Relaxed surfaces of GaGe2AsTi4O16 (Pmma)

Miller indices refer to the conventional cell with roughly a = 6.4 Å, b = 5.8 Å, c = 12.8 Å. A slab's termination, or an adsorbate's site, needn't be the most stable one. Unless it was free, the lattice is the bulk crystal's, which may come from another functional.

A (001) slab (2 As, 2 Ga, 4 Ge, 32 O and 8 Ti atoms), relaxed in r2SCAN:
48
Lattice="5.8216 0 0 0 6.4095 0 0 0 26.7675" pbc="T T F"
O 0 4.807 7.34
O 2.911 4.807 7.358
Ti 1.451 4.807 8.415
Ti 4.371 4.807 8.415
O 1.515 0.407 8.515
O 4.306 0.407 8.515
O 1.515 2.798 8.515
O 4.306 2.798 8.515
Ga 0 1.602 8.716
Ge 2.911 1.602 8.767
O 0 4.807 9.885
O 2.911 4.807 9.95
O 2.911 1.602 10.631
O 0 1.602 10.672
Ge 0 4.807 11.666
As 2.911 4.807 11.687
O 1.498 3.591 11.799
O 4.323 3.591 11.799
O 1.498 6.024 11.799
O 4.323 6.024 11.799
Ti 1.444 1.602 11.878
Ti 4.378 1.602 11.878
O 0 1.602 13.172
O 2.911 1.602 13.193
O 0 4.807 13.595
O 2.911 4.807 13.574
Ti 1.444 4.807 14.889
Ti 4.378 4.807 14.889
O 1.498 0.386 14.969
O 4.323 0.386 14.969
O 1.498 2.819 14.969
O 4.323 2.819 14.969
Ge 0 1.602 15.101
As 2.911 1.602 15.081
O 0 4.807 16.095
O 2.911 4.807 16.136
O 2.911 1.602 16.818
O 0 1.602 16.882
Ge 2.911 4.807 18
Ga 0 4.807 18.051
O 1.515 3.611 18.252
O 4.306 3.611 18.252
O 1.515 6.003 18.252
O 4.306 6.003 18.252
Ti 1.451 1.602 18.352
Ti 4.371 1.602 18.352
O 0 1.602 19.427
O 2.911 1.602 19.41

A (001) slab (4 As, 4 Ga, 8 Ge, 64 O and 16 Ti atoms), relaxed in r2SCAN with the first 52 atoms held:
96
Lattice="5.8216 0 0 0 6.4095 0 0 0 39.5935" pbc="T T F"
O 0 1.602 13.126
O 2.911 1.602 13.164
O 0 4.807 13.642
O 2.911 4.807 13.603
O 1.499 0.395 14.961
O 4.323 0.395 14.961
Ge 0 1.602 14.99
As 2.911 1.602 14.995
O 1.499 2.81 14.961
O 4.323 2.81 14.961
Ti 1.454 4.807 14.979
Ti 4.368 4.807 14.979
O 0 4.807 16.14
O 2.911 4.807 16.159
O 0 1.602 16.831
O 2.911 1.602 16.785
Ti 1.446 1.602 18.185
Ti 4.376 1.602 18.185
O 1.516 3.569 18.162
O 4.306 3.569 18.162
Ga 0 4.807 18.205
Ge 2.911 4.807 18.246
O 1.516 6.045 18.162
O 4.306 6.045 18.162
O 0 1.602 19.372
O 2.911 1.602 19.417
O 0 4.807 20.222
O 2.911 4.807 20.176
Ge 2.911 1.602 21.348
O 1.516 0.364 21.432
O 4.306 0.364 21.432
Ga 0 1.602 21.388
O 1.516 2.84 21.432
O 4.306 2.84 21.432
Ti 1.446 4.807 21.408
Ti 4.376 4.807 21.408
O 0 4.807 22.763
O 2.911 4.807 22.809
O 2.911 1.602 23.435
O 0 1.602 23.454
Ti 1.454 1.602 24.615
Ti 4.368 1.602 24.615
O 1.499 3.599 24.633
O 4.323 3.599 24.633
Ge 0 4.807 24.604
As 2.911 4.807 24.598
O 1.499 6.015 24.633
O 4.323 6.015 24.633
O 0 1.602 25.952
O 2.911 1.602 25.99
O 2.911 4.807 26.43
O 0 4.807 26.468
O 0 4.807 7.382
O 2.911 4.807 7.399
O 1.515 0.408 8.503
O 4.307 0.408 8.503
O 1.515 2.796 8.503
O 4.307 2.796 8.503
Ti 1.451 4.807 8.457
Ti 4.371 4.807 8.457
Ga 0 1.602 8.684
Ge 2.911 1.602 8.737
O 0 4.807 9.932
O 2.911 4.807 9.99
O 0 1.602 10.641
O 2.911 1.602 10.604
Ge 0 4.807 11.731
As 2.911 4.807 11.74
Ti 1.445 1.602 11.831
Ti 4.377 1.602 11.831
O 1.499 3.584 11.822
O 4.323 3.584 11.822
O 1.499 6.031 11.822
O 4.323 6.031 11.822
O 1.499 0.379 27.772
O 4.323 0.379 27.772
O 1.499 2.826 27.772
O 4.323 2.826 27.772
Ti 1.445 4.807 27.762
Ti 4.377 4.807 27.762
Ge 0 1.602 27.863
As 2.911 1.602 27.853
O 0 4.807 28.953
O 2.911 4.807 28.989
O 2.911 1.602 29.604
O 0 1.602 29.661
Ga 0 4.807 30.91
Ge 2.911 4.807 30.857
Ti 1.451 1.602 31.137
Ti 4.371 1.602 31.137
O 1.515 3.613 31.09
O 4.307 3.613 31.09
O 1.515 6.001 31.09
O 4.307 6.001 31.09
O 0 1.602 32.212
O 2.911 1.602 32.194
